Relaxed structures: Fm-3m CoSi2(111) on Fm-3m ScN(100)

5 cells of CoSi2(111) on 6 of ScN(100), with [1-21] along [011]; the film is strained by +1.8% and −2.0% in the plane and +0.3% along its normal. The learned potential PET-MAD placed the film on the substrate, for up to three pairs of terminations. DFT then relaxed up to 6 Å on each side of the interface, with the rest of the substrate held and the rest of the film rigid, and the same atoms of each slab alone.

The interface (20 Co, 60 N, 60 Sc and 40 Si atoms), relaxed in r2SCAN+rVV10:
180
Lattice="-6.3688 0 0 -3.1844 -9.5532 0 0 0 46.08" pbc="T T F"
Sc -7.961 -7.963 6.712
Sc -4.777 -7.963 6.712
N -6.369 -6.37 6.684
N -3.184 -6.37 6.684
Sc -4.777 -4.778 6.712
Sc -1.592 -4.778 6.712
N -6.369 -3.186 6.684
N -3.184 -3.186 6.684
Sc -4.777 -1.594 6.712
Sc -1.592 -1.594 6.712
N -6.369 -0.002 6.684
N -3.184 -0.002 6.684
N -7.962 -7.962 8.869
N -4.778 -7.962 8.869
Sc -6.366 -6.369 8.885
Sc -3.182 -6.369 8.885
N -4.778 -4.778 8.869
N -1.594 -4.778 8.869
Sc -6.366 -3.184 8.885
Sc -3.182 -3.184 8.885
N -4.778 -1.593 8.869
N -1.594 -1.593 8.869
Sc -6.366 0 8.885
Sc -3.182 0 8.885
Sc -7.961 -7.961 11.104
Sc -4.777 -7.961 11.104
N -6.369 -6.369 11.104
N -3.184 -6.369 11.104
Sc -4.777 -4.777 11.104
Sc -1.592 -4.777 11.104
N -6.369 -3.184 11.104
N -3.184 -3.184 11.104
Sc -4.777 -1.592 11.104
Sc -1.592 -1.592 11.104
N -3.184 0 11.104
N 0 0 11.104
N -7.961 -7.961 13.356
N -4.777 -7.961 13.356
Sc -6.369 -6.369 13.356
Sc -3.184 -6.369 13.356
N -4.777 -4.777 13.356
N -1.592 -4.777 13.356
Sc -6.369 -3.184 13.356
Sc -3.184 -3.184 13.356
N -4.777 -1.592 13.356
N -1.592 -1.592 13.356
Sc -3.184 0 13.356
Sc 0 0 13.356
Sc -7.961 -7.961 15.607
Sc -4.777 -7.961 15.607
N -6.369 -6.369 15.607
N -3.184 -6.369 15.607
Sc -4.777 -4.777 15.607
Sc -1.592 -4.777 15.607
N -6.369 -3.184 15.607
N -3.184 -3.184 15.607
Sc -4.777 -1.592 15.607
Sc -1.592 -1.592 15.607
N -3.184 0 15.607
N 0 0 15.607
N -7.961 -7.961 17.859
N -4.777 -7.961 17.859
Sc -6.369 -6.369 17.859
Sc -3.184 -6.369 17.859
N -4.777 -4.777 17.859
N -1.592 -4.777 17.859
Sc -6.369 -3.184 17.859
Sc -3.184 -3.184 17.859
N -4.777 -1.592 17.859
N -1.592 -1.592 17.859
Sc -3.184 0 17.859
Sc 0 0 17.859
Sc -7.961 -7.961 20.111
Sc -4.777 -7.961 20.111
N -6.369 -6.369 20.111
N -3.184 -6.369 20.111
Sc -4.777 -4.777 20.111
Sc -1.592 -4.777 20.111
N -6.369 -3.184 20.111
N -3.184 -3.184 20.111
Sc -4.777 -1.592 20.111
Sc -1.592 -1.592 20.111
N -3.184 0 20.111
N 0 0 20.111
Sc -3.183 -9.551 22.335
Sc -6.367 -6.372 22.335
Sc -3.184 -6.368 22.327
N -4.777 -4.778 22.347
Sc -6.37 -3.185 22.323
Sc -3.186 -3.185 22.33
N -4.778 -1.593 22.346
Sc -3.184 -0.002 22.327
N -7.96 -7.968 22.369
N -4.775 -7.955 22.369
N -1.594 -4.778 22.368
N -1.594 -1.592 22.367
Sc -4.784 -4.763 24.55
Sc -4.784 -1.607 24.548
N -3.203 -9.542 24.609
Sc -7.951 -7.963 24.566
Sc -4.768 -7.961 24.566
N -6.387 -6.381 24.611
N -3.167 -6.369 24.613
Sc -7.954 -4.765 24.552
N -6.399 -3.187 24.605
N -3.168 -3.185 24.619
Sc -1.586 -1.605 24.553
N -3.168 -0.001 24.612
Sc -3.198 -6.283 26.728
N -4.784 -4.776 26.691
N -4.792 -1.601 26.682
Sc -3.202 -0.09 26.731
Sc -6.332 -6.341 26.808
Sc -6.346 -3.183 26.819
Sc -3.278 -3.184 26.838
Sc -6.333 -0.03 26.805
N -7.931 -8.044 26.88
N -4.745 -7.88 26.881
N -7.956 -4.809 26.942
N -1.589 -1.561 26.937
Si -7.839 -8.425 28.679
Si -4.656 -7.506 28.678
Si -7.935 -5.016 28.803
Si -1.567 -1.353 28.8
Si -4.827 -3.178 29.197
Co -3.82 -5.277 29.503
Co -3.807 -1.095 29.522
Co -3.424 -9.073 29.61
Co -6.607 -6.851 29.608
Co -6.952 -3.183 29.737
Si -5.721 -8.922 30.37
Si -2.538 -6.997 30.36
Si -2.708 -3.178 30.354
Si -5.878 -4.999 30.535
Si -5.876 -1.369 30.54
Si -3.637 -8.927 31.921
Si -6.822 -6.985 31.92
Si -3.696 -5.113 31.89
Si -3.694 -1.241 31.897
Si -6.889 -3.178 32.026
Co -2.616 -6.994 32.647
Co -2.681 -3.179 32.641
Co -5.795 -8.914 32.656
Co -5.814 -5.078 32.752
Co -5.809 -1.281 32.756
Si -7.947 -8.902 33.457
Si -4.763 -7.005 33.459
Si -7.986 -5.084 33.465
Si -4.782 -3.182 33.483
Si -1.615 -1.275 33.463
Si -5.856 -8.908 34.993
Si -2.671 -6.997 34.993
Si -5.856 -5.086 34.993
Si -2.671 -3.176 34.993
Si -5.856 -1.265 34.993
Co -8.009 -8.908 35.768
Co -4.825 -6.997 35.768
Co -8.009 -5.087 35.768
Co -4.825 -3.176 35.768
Co -1.641 -1.266 35.768
Si -3.785 -8.907 36.547
Si -6.97 -6.997 36.547
Si -3.785 -5.086 36.547
Si -6.97 -3.175 36.547
Si -3.785 -1.265 36.547
Si -8.006 -8.913 38.064
Si -4.822 -7.003 38.064
Si -8.006 -5.092 38.064
Si -4.822 -3.181 38.064
Si -1.637 -1.271 38.064
Co -3.782 -8.915 38.846
Co -6.967 -7.005 38.846
Co -3.782 -5.094 38.846
Co -6.966 -3.183 38.846
Co -3.782 -1.273 38.846
Si -5.926 -8.911 39.47
Si -2.741 -7 39.47
Si -5.926 -5.09 39.47
Si -2.741 -3.179 39.47
Si -5.926 -1.268 39.47

The strained slab of Fm-3m CoSi2(111) alone (20 Co and 40 Si atoms), relaxed in r2SCAN+rVV10:
60
Lattice="-6.3688 0 0 -3.1844 -9.5532 0 0 0 24" pbc="T T F"
Si -7.865 -8.93 6.738
Si -4.681 -7.019 6.738
Si -7.865 -5.108 6.738
Si -4.681 -3.198 6.738
Si -1.496 -1.287 6.738
Co -3.645 -8.932 7.406
Co -6.829 -7.021 7.406
Co -3.645 -5.111 7.406
Co -6.829 -3.2 7.406
Co -3.645 -1.29 7.406
Si -5.795 -8.931 8.18
Si -2.61 -7.02 8.18
Si -5.795 -5.109 8.18
Si -2.61 -3.199 8.18
Si -5.795 -1.288 8.18
Si -3.645 -8.926 9.691
Si -6.83 -7.015 9.691
Si -3.645 -5.104 9.691
Si -6.83 -3.194 9.691
Si -3.645 -1.283 9.691
Co -5.794 -8.925 10.473
Co -2.61 -7.015 10.473
Co -5.794 -5.104 10.473
Co -2.61 -3.193 10.473
Co -5.794 -1.283 10.473
Si -7.946 -8.926 11.224
Si -4.762 -7.016 11.224
Si -7.946 -5.105 11.224
Si -4.762 -3.194 11.224
Si -1.578 -1.284 11.224
Si -5.832 -8.92 12.761
Si -2.648 -7.009 12.761
Si -5.832 -5.099 12.761
Si -2.648 -3.188 12.761
Si -5.832 -1.277 12.761
Co -7.986 -8.92 13.535
Co -4.801 -7.01 13.535
Co -7.986 -5.099 13.535
Co -4.801 -3.188 13.535
Co -1.617 -1.278 13.535
Si -3.762 -8.919 14.314
Si -6.946 -7.009 14.314
Si -3.762 -5.098 14.314
Si -6.946 -3.188 14.314
Si -3.762 -1.277 14.314
Si -7.982 -8.926 15.831
Si -4.798 -7.015 15.831
Si -7.982 -5.104 15.831
Si -4.798 -3.194 15.831
Si -1.614 -1.283 15.831
Co -3.759 -8.928 16.613
Co -6.943 -7.017 16.613
Co -3.759 -5.106 16.613
Co -6.943 -3.196 16.613
Co -3.759 -1.285 16.613
Si -5.902 -8.923 17.237
Si -2.718 -7.013 17.237
Si -5.902 -5.102 17.237
Si -2.718 -3.191 17.237
Si -5.902 -1.281 17.237
